Relaxed structures: amorphous Cu62W27Al11

A learned potential made each cell by melting and quenching, and DFT then relaxed it at 0 K.

A cell of the glass, with its volume free (Al11Cu61W27), relaxed in r2SCAN:
99
Lattice="10.9747 0 0 0 10.9747 0 0 0 10.9747" pbc="T T T"
W 6.382 2.398 0.095
W 3.263 2.445 0.183
W 1.567 7.389 0.319
Cu 8.204 7.115 0.398
Cu 8.798 1.246 0.573
Cu 0.956 1.471 0.718
W 4.732 0.315 0.877
Cu 6.855 4.718 0.993
Cu 5.656 6.659 1.127
Cu 10.106 3.167 1.301
W 6.271 9.028 1.343
W 3.321 5.692 1.433
W 3.53 8.849 1.478
W 8.88 9.698 1.451
Cu 6.947 0.58 1.939
W 10.407 7.587 1.979
W 1.005 9.675 1.968
W 4.827 3.083 2.118
Cu 8.967 5.225 2.055
W 0.599 5.257 2.12
W 2.223 3.305 2.486
W 2.751 0.67 2.578
Cu 7.654 3.082 2.64
Cu 10.967 1.128 2.753
Cu 7.821 7.251 2.751
Cu 6.214 5.417 3.158
W 2.15 6.947 3.212
Cu 4.928 10.311 3.314
Cu 8.659 1.038 3.433
W 4.922 7.617 3.43
Al 10.217 3.348 3.74
W 7.382 9.572 3.714
Cu 9.947 10.017 3.784
Cu 3.9 5.036 4.01
Cu 2.953 9.193 4.104
Cu 6.223 1.161 4.152
Al 10.386 6.112 4.337
Cu 8.258 4.847 4.448
Cu 5.954 3.532 4.478
Cu 0.568 8.407 4.473
Cu 1.223 10.731 4.489
Al 3.859 2.385 4.613
Cu 1.45 2.211 4.709
Cu 1.56 4.763 4.797
Al 7.088 7.034 5.045
Cu 10.345 1.175 5.093
Cu 9.239 8.193 5.169
Cu 3.674 0.096 5.419
Cu 2.804 7.069 5.644
Al 5.391 9.241 5.608
W 8.175 2.565 5.673
Cu 4.994 6.423 5.908
W 7.994 0.05 5.964
Cu 10.431 4.188 6.106
Cu 4.087 4.11 6.411
Cu 0.398 6.947 6.417
Cu 1.854 9.093 6.45
Cu 10.431 10.032 6.365
Cu 6.65 4.609 6.455
Cu 8.971 6.156 6.508
W 5.894 1.961 6.652
Al 1.401 0.513 6.751
Cu 1.509 3.166 6.939
Cu 7.609 8.663 6.879
Cu 3.41 1.761 7.12
Cu 2.077 5.465 7.321
W 10.097 1.709 7.493
Cu 6.831 6.594 7.666
Cu 8.625 4.096 7.847
Cu 9.798 8.217 7.832
Cu 4.98 8.222 7.863
W 6.22 10.612 7.902
Cu 3.365 10.344 7.991
Al 4.489 5.775 8.274
Al 2.569 7.962 8.595
Cu 0.76 9.795 8.637
W 9.075 10.623 8.619
W 7.635 1.777 8.686
Cu 3.334 3.56 8.726
Cu 5.986 3.789 8.666
Al 0.061 4.257 8.662
Cu 0.435 6.752 8.894
Cu 8.895 6.286 9.027
W 1.632 1.536 9.173
W 4.725 1.256 9.354
Al 7.336 8.495 9.468
Cu 2.411 5.508 9.768
Cu 6.568 5.997 9.915
Cu 10.207 2.227 9.956
Cu 4.867 9.527 9.957
Al 8.497 4.062 10.331
Cu 4.206 7.207 10.295
Cu 10.089 8.382 10.325
Cu 7.031 10.809 10.476
Cu 4.729 4.55 10.622
W 2.459 10.509 10.641
Cu 10.69 10.707 10.697
Cu 1.081 3.839 10.89
Cu 10.35 5.716 10.883

A cell of the glass, with its volume free (Al11Cu63W27), relaxed in r2SCAN:
101
Lattice="11.06 0 0 0 11.06 0 0 0 11.06" pbc="T T T"
Cu 7.813 3.601 0.019
Cu 3.693 4.722 0.332
Cu 0.759 4.113 0.472
W 0.851 0.264 0.565
Cu 9.437 5.4 0.551
W 7.444 1.039 0.727
Al 2.787 2.374 0.693
Cu 5.442 2.939 0.655
Cu 6.419 5.473 0.838
Cu 4.361 7.001 1.079
W 4.908 0.317 1.222
W 10.878 7.969 1.194
W 2.626 9.245 1.37
W 6.07 8.888 1.525
Cu 1.976 6.131 1.605
W 8.802 9.674 1.708
Cu 8.253 7.036 1.903
Cu 9.773 0.959 2.009
Cu 9.615 3.414 2.014
Cu 0.736 2.207 2.356
Cu 7.121 3.452 2.418
Cu 2.479 3.831 2.525
W 2.802 0.48 2.645
Al 4.634 4.855 2.621
Al 10.653 5.644 2.741
Cu 0.418 9.994 2.704
Cu 6.032 6.786 3.036
W 7.164 0.515 3.188
W 4.991 2.049 3.185
Al 1.255 7.643 3.388
Cu 3.737 7.36 3.633
Cu 9.862 7.985 3.603
W 4.961 10.043 3.631
W 7.38 8.957 3.79
Cu 9.601 10.507 4.024
Cu 8.822 4.416 4.064
Cu 2.498 9.53 4.147
Cu 1.889 5.453 4.163
Al 9.534 1.855 4.334
Cu 0.185 3.712 4.272
Cu 0.819 0.705 4.409
Cu 6.344 4.791 4.436
Cu 8.096 6.605 4.479
Cu 2.455 2.784 4.689
Cu 7.213 2.592 4.794
Cu 0.278 9.178 5.033
Cu 3.515 0.67 5.158
Cu 4.009 5.114 5.202
Al 5.744 6.99 5.603
Cu 5.827 0.713 5.678
Cu 4.691 2.867 5.666
Cu 8.032 10.864 5.678
W 10.726 6.107 5.766
Cu 2.007 7.455 5.751
Al 9.036 8.538 6.021
Cu 3.972 8.924 5.957
Cu 6.324 9.297 6.133
Cu 10.33 0.017 6.35
Cu 1.94 10.507 6.336
W 9.63 3.648 6.385
W 0.69 2.119 6.627
Cu 6.559 4.013 6.74
W 1.614 4.48 6.686
Cu 7.932 1.784 6.911
W 8.35 5.858 6.881
Cu 3.711 6.595 7.174
Cu 0.384 8.813 7.283
Cu 3.16 1.91 7.413
Cu 4.237 4.295 7.709
Al 4.43 10.812 7.684
Cu 5.659 2.088 7.856
Cu 6.9 10.802 7.877
Cu 6.065 6.085 7.997
Cu 1.402 6.703 8.098
Cu 5.221 8.395 8.116
Cu 7.558 8.148 8.156
Cu 9.312 9.853 8.199
W 9.949 7.14 8.274
Cu 9.89 1.697 8.387
W 2.723 8.907 8.36
W 0.868 0.026 8.537
W 10.72 4.492 8.5
Cu 8.126 3.649 8.579
W 1.289 2.425 9.307
Cu 7.755 1.435 9.357
Al 2.276 4.884 9.436
Cu 3.904 2.82 9.626
Cu 8.083 5.792 9.628
Cu 4.248 6.381 9.587
Cu 5.893 4.309 9.66
Cu 5.415 0.855 9.826
Al 0.597 8.925 9.98
W 2.888 0.25 10.129
Cu 0.205 6.285 10.346
Cu 6.365 7.365 10.318
W 7.041 9.979 10.272
W 8.982 8.143 10.527
W 4.357 9.126 10.454
W 9.651 10.737 10.541
Cu 2.335 7.339 10.592
Al 9.987 2.427 10.815

A cell of the glass, with its volume free (Al11Cu61W27), relaxed in r2SCAN:
99
Lattice="10.9626 0 0 0 10.9626 0 0 0 10.9626" pbc="T T T"
Cu 9.099 0.877 0.1
Cu 3.729 5.38 0.081
Cu 3.294 2.969 0.287
Al 6.317 7.367 0.323
W 8.186 9.414 0.393
Cu 1.3 4.469 0.511
Cu 2.068 9.082 0.706
Cu 3.295 0.457 0.814
W 0.797 1.715 0.812
Cu 7.591 2.572 0.822
Cu 8.635 6.954 1.132
Cu 5.494 9.828 1.153
W 10.801 10.343 1.323
Cu 5.454 4.304 1.416
Cu 0.026 7.358 1.459
Cu 5.395 1.748 1.595
Cu 9.25 4.659 1.731
Cu 2.374 6.851 1.794
Cu 9.572 2.284 2.144
Cu 4.758 6.697 2.124
W 7.892 0.244 2.328
Cu 3.12 4.591 2.425
Cu 2.859 2.23 2.489
Cu 7.087 5.824 2.533
Cu 6.812 8.243 2.47
Cu 3.698 8.853 2.532
Cu 0.658 5.278 2.736
W 9.351 8.871 2.802
Cu 1.904 0.025 2.878
Cu 7.108 3.418 3.004
Cu 4.204 0.327 3.143
Cu 0.701 2.832 3.199
Cu 9.465 6.424 3.47
W 1.062 8.69 3.454
W 10.445 0.34 3.739
Cu 5.803 9.76 3.832
Cu 5.116 5.021 3.869
Cu 6.254 1.24 3.966
Cu 9.801 4.167 4.202
Cu 4.293 2.809 4.268
Al 2.996 6.603 4.315
Al 8.533 2.065 4.444
Cu 2.126 4.216 4.727
Cu 5.286 7.385 4.671
Al 7.693 7.767 4.713
Cu 7.466 5.163 4.897
Cu 0.557 6.452 4.869
Al 3.531 9.42 4.893
W 8.139 10.419 4.853
Al 2.396 1.61 5.047
Cu 6.292 3.196 5.36
W 10.259 8.839 5.353
Cu 0.101 2.407 5.541
Cu 4.73 0.541 5.613
Cu 1.272 10.533 5.551
Cu 9.259 6.395 5.972
Al 1.695 8.226 6.315
Cu 8.67 3.354 6.44
Al 10.931 4.718 6.434
W 4.641 5.163 6.403
W 6.009 9.406 6.441
W 9.649 0.575 6.626
Cu 7.107 1.268 6.564
Cu 2.094 5.854 6.714
Cu 4.275 2.373 6.979
W 6.745 6.638 6.983
Cu 2.029 3.399 7.054
Cu 8.481 8.622 7.111
W 4.148 7.713 7.156
Cu 1.432 1.074 7.489
W 3.449 10.222 7.498
W 6.373 3.777 7.803
W 10.958 9.673 7.822
Cu 10.509 2.951 7.964
W 10.736 7.101 8.046
Cu 5.705 0.592 8.332
W 8.712 5.18 8.301
Cu 3.679 3.93 8.789
Cu 2.988 6.165 8.844
Cu 0.808 4.887 8.896
Cu 2.139 8.459 8.945
W 8.399 10.466 8.882
W 8.079 2.227 9.02
W 6.212 8.887 8.953
Cu 3.575 1.435 9.222
W 5.617 6.021 9.151
Al 10.592 0.994 9.299
Cu 1.546 2.67 9.481
W 8.358 7.431 9.496
Al 1.767 10.74 9.834
Cu 4.191 10.126 9.971
W 5.643 3.01 10.131
Cu 10.623 8.653 10.267
Cu 10.197 5.896 10.533
Cu 1.451 6.794 10.512
Al 6.515 0.481 10.645
W 10.013 3.35 10.557
W 7.516 4.836 10.574
Cu 3.997 7.784 10.58

A cell of the glass, with its volume free (Al11Cu63W27), relaxed in r2SCAN:
101
Lattice="11.0346 0 0 0 11.0346 0 0 0 11.0346" pbc="T T T"
Cu 7.686 5.152 0.012
Cu 5.222 4.398 0.14
Cu 7.125 0.787 0.215
Cu 5.564 8.645 0.329
Cu 9.227 2.343 0.466
Cu 1.304 2.455 0.57
Cu 4.059 6.666 0.674
W 8.269 8.005 0.745
Cu 9.128 10.466 0.653
Cu 4.581 10.854 0.742
Cu 2.665 4.623 0.874
Cu 3.117 8.92 1.121
Al 0.184 4.523 1.366
Al 3.783 2.551 1.545
Cu 2.198 0.438 1.554
Cu 6.946 3.275 1.632
W 0.604 9.362 1.556
Cu 10.669 0.888 1.834
W 6.417 6.462 1.754
Cu 8.797 5.33 2.102
W 10.524 7.157 2.097
W 6.801 9.737 2.228
Cu 5.818 1.19 2.268
Cu 8.271 0.989 2.384
W 2.041 6.58 2.486
Cu 9.325 3.14 2.882
W 4.538 5.218 2.901
W 4.729 7.974 2.986
Cu 3.952 10.485 3.02
Cu 0.657 2.505 3.061
W 9.691 9.841 3.212
Cu 2.423 4.035 3.431
W 7.834 7.82 3.474
Cu 2.849 1.601 3.793
Cu 5.023 2.846 3.75
W 1.008 10.761 3.835
W 7.062 4.668 3.863
W 0.035 5.096 3.95
Cu 2.427 8.674 3.939
Al 7.424 2.124 4.391
Cu 9.934 1.268 4.503
W 10.925 7.974 4.467
Cu 7.757 10.78 4.501
Cu 5.4 0.629 4.638
Cu 5.992 9.291 4.913
W 5.863 6.625 4.954
W 2.818 6.273 5.131
Cu 8.886 6.274 5.228
Cu 3.357 10.599 5.376
W 1.044 3.176 5.535
W 9.449 3.714 5.509
W 4.506 4.336 5.732
Cu 8.436 8.756 5.779
Cu 10.229 10.329 5.887
Cu 3.479 1.989 6.077
Cu 1.349 0.619 6.225
W 0.424 5.903 6.305
W 4.069 8.305 6.335
Al 1.422 9.174 6.264
Cu 6.981 4.606 6.439
Cu 6.014 2.216 6.507
Cu 8.087 0.738 6.61
Al 5.46 10.719 6.93
Cu 7.353 7.023 7.035
Al 10.332 1.567 7.147
Cu 10.38 8.116 7.281
W 2.541 4.365 7.399
Cu 9.111 5.424 7.506
W 4.803 6.249 7.562
Cu 8.26 2.902 7.777
Cu 10.937 3.826 7.818
Cu 2.923 10.29 7.911
W 2.103 7.189 7.963
Cu 1.746 1.941 8.143
Al 8.717 9.757 8.055
Cu 6.159 8.661 8.196
Cu 4.199 1.46 8.272
Cu 0.145 10.496 8.273
Al 5.152 3.675 8.497
Cu 6.698 0.983 8.676
Cu 7.102 5.078 8.754
Cu 10.831 6.347 8.861
Cu 8.358 7.344 9.192
Cu 9.021 0.827 9.409
W 3.873 8.061 9.47
Cu 4.959 10.442 9.456
Cu 10.964 2.272 9.656
Al 9.378 4.09 9.652
Cu 3.442 5.493 9.658
Al 1.145 4.553 9.832
Cu 3.121 3.095 9.931
Al 1.803 9.534 9.958
Cu 7.219 2.958 10.076
Cu 6.013 6.705 10.052
Cu 7.373 9.748 10.051
Cu 2.77 0.716 10.19
W 10.396 8.613 10.289
Cu 5.11 1.877 10.574
Cu 0.245 0.169 10.65
Cu 9.907 6.051 10.949
W 1.515 7.06 10.921

A cell of the glass, with its volume free (Al11Cu61W27), relaxed in r2SCAN:
99
Lattice="10.9832 0 0 0 10.9832 0 0 0 10.9832" pbc="T T T"
Cu 4.277 2.839 0.207
Cu 1.063 10.41 0.184
Cu 4.787 0.46 0.258
Cu 9.427 8.495 0.414
Cu 7.63 10.414 0.5
Al 7.029 7.663 0.603
W 10.927 6.181 0.695
Cu 7.676 4.826 0.879
W 5.104 5.264 1.035
Cu 8.73 2.22 1.141
Cu 1.534 8.326 1.19
W 2.366 1.524 1.408
W 4.209 7.744 1.417
Cu 9.813 10.759 1.383
Al 6.289 2.662 1.58
W 0.782 3.759 1.84
W 2.283 5.891 1.941
Cu 3.189 10.042 2.045
Cu 8.74 6.666 2.13
Cu 5.791 9.767 2.084
Cu 9.344 4.353 2.459
Cu 8.233 9.148 2.518
Cu 4.613 0.969 2.635
W 3.765 3.607 2.66
Cu 10.532 8.314 2.676
Cu 7.258 0.614 2.769
Al 10.549 1.549 2.771
Cu 0.871 10.4 2.849
Cu 6.562 7.448 3.005
W 6.748 4.736 3.329
Cu 10.96 5.977 3.506
W 4.395 6.139 3.586
W 2.018 8.002 3.711
Cu 1.711 2.146 3.756
Cu 8.452 2.526 3.822
Cu 9.274 10.862 3.979
Cu 5.896 2.467 4.073
W 4.5 8.675 4.159
Cu 10.771 3.464 4.274
Cu 2.826 10.844 4.34
Cu 8.803 7.49 4.48
W 2.156 5.002 4.646
Cu 7.087 9.441 4.615
Al 5.384 0.194 4.823
Cu 3.676 2.06 4.908
Al 8.888 5.027 4.969
Cu 10.559 9.144 5.005
Cu 0.414 0.583 5.191
W 6.394 6.169 5.392
Cu 7.666 0.927 5.498
W 4.554 4.375 5.656
Cu 7.203 3.487 5.795
W 0.871 7.058 5.897
W 3.478 7.194 6.017
Cu 1.581 2.682 6.11
Al 1.701 9.594 6.155
W 9.758 2.36 6.468
W 0.022 4.695 6.45
Cu 4.093 9.907 6.489
Cu 5.864 8.334 6.639
Al 8.323 8.811 6.608
Cu 5.204 1.825 6.708
Cu 2.813 0.84 6.972
Cu 9.453 6.737 7.024
Cu 6.451 10.58 7.155
Cu 2.477 5.256 7.497
Cu 10.64 9.067 7.629
Cu 8.848 10.953 7.599
Cu 7.359 2.01 7.735
Cu 6.071 4.069 7.811
Cu 4.91 6.146 7.764
Cu 3.34 3.107 7.864
W 0.373 0.726 8.008
W 8.806 4.36 7.961
Cu 7.22 6.854 7.963
Cu 1.906 7.673 8.079
W 0.583 3.211 8.532
Cu 4.162 8.418 8.463
Cu 2.14 9.969 8.565
Cu 4.473 10.857 8.743
W 0.334 5.792 8.96
Cu 5.148 2.166 9.129
Al 9.234 1.9 9.191
Cu 7.822 9.024 9.207
Al 6.814 0.406 9.488
Cu 4.393 4.665 9.541
Cu 6.869 5.266 9.73
Al 8.922 6.687 9.742
W 2.468 1.337 9.762
Al 0.44 8.361 9.906
Cu 9.821 10.476 9.857
Cu 5.295 7.026 9.999
Cu 7.238 2.947 10.173
W 2.68 6.688 10.39
Cu 5.636 9.353 10.427
W 9.855 4.151 10.515
W 2.093 4.098 10.65
Cu 3.225 9.439 10.599
W 0.165 1.785 10.965

A cell of the glass, with its volume free (Al11Cu63W27), relaxed in r2SCAN:
101
Lattice="11.0486 0 0 0 11.0486 0 0 0 11.0486" pbc="T T T"
W 10.916 1.725 0.048
Al 7.045 5.631 0
Al 2.249 6.241 0.072
Cu 9.106 3.826 0.3
Cu 1.423 3.757 0.485
W 6.995 0.028 0.589
Al 5.38 8.73 0.565
W 6.617 3.013 0.802
Cu 10.884 5.648 0.769
W 4.192 4.449 1.044
Cu 2.203 0.736 1.298
W 4.843 1.319 1.514
W 9.667 7.864 1.454
W 10.938 10.336 1.528
W 9.03 1.316 1.641
Cu 3.482 9.77 1.83
Cu 3.981 7.154 1.902
Cu 8.563 5.508 1.981
W 1.44 8.022 1.975
Cu 7.121 7.722 2.113
Cu 10.459 3.679 2.286
Cu 1.936 5.346 2.318
Cu 6.112 5.512 2.318
Cu 8.334 9.841 2.439
Cu 0.447 1.615 2.727
W 2.853 2.941 2.732
Cu 5.774 9.871 2.799
Cu 7.957 3.376 3.015
Cu 10.712 5.962 3.169
Cu 6.895 0.977 3.362
W 5.231 3.151 3.572
W 1.49 10.417 3.691
W 3.871 0.54 3.815
Al 4.058 5.58 3.829
Cu 9.917 10.929 3.802
Cu 5.604 7.576 3.916
W 10.854 8.449 3.913
Cu 8.622 6.964 3.977
W 3.251 8.615 4.25
Cu 9.731 2.191 4.434
Cu 0.711 4.058 4.4
Cu 1.704 6.478 4.399
Cu 6.87 5.302 4.526
Cu 7.583 9.01 4.623
Cu 1.644 1.803 4.735
Al 9.229 4.585 4.885
Cu 7.232 2.731 5.292
Cu 2.981 3.89 5.307
W 5.318 10.115 5.367
Al 8.332 0.251 5.48
Cu 10.685 6.431 5.633
W 4.749 1.767 5.832
W 0.171 0.028 6.062
Cu 5.117 4.544 6.073
Cu 3.325 6.382 6.127
Al 5.995 7.041 6.237
W 1.38 8.601 6.157
Cu 9.637 9.033 6.178
W 2.803 10.766 6.221
Al 10.922 2.821 6.547
Cu 8.462 6.974 6.5
Cu 7.45 4.865 6.842
Cu 2.108 2.206 6.915
Cu 4.084 8.459 6.972
Al 1.479 5.013 7.087
Cu 7.045 9.114 7.076
Cu 6.8 0.733 7.182
Cu 8.691 2.403 7.319
Cu 9.805 4.925 7.438
Cu 6.279 3.016 7.581
Cu 9.08 10.936 7.837
Al 10.808 7.134 7.938
Cu 4.823 10.709 7.941
Cu 3.95 3.096 8.04
Cu 4.702 6.11 8.102
Cu 0.148 9.603 8.306
Cu 0.088 1.067 8.535
Cu 2.273 7.104 8.481
Cu 8.9 8.472 8.525
Cu 2.658 9.494 8.578
Cu 2.722 0.862 8.694
Cu 7.082 6.637 8.68
Cu 1.5 3.039 9.093
Cu 5.342 8.494 9.095
Cu 10.199 3.392 9.165
Cu 7.826 4.074 9.195
Cu 7.063 10.328 9.177
Cu 3.047 4.851 9.424
Cu 0.595 5.373 9.46
W 5.86 1.627 9.652
Cu 5.417 4.283 9.672
W 8.52 1.571 9.936
Cu 9.297 6.171 9.891
Al 1.371 10.578 10.345
W 9.56 10.232 10.426
Cu 4.739 6.582 10.514
W 4.268 10.841 10.477
W 0.273 8.034 10.575
W 3.547 2.457 10.658
W 7.834 8.296 10.767
Cu 2.989 8.52 10.796
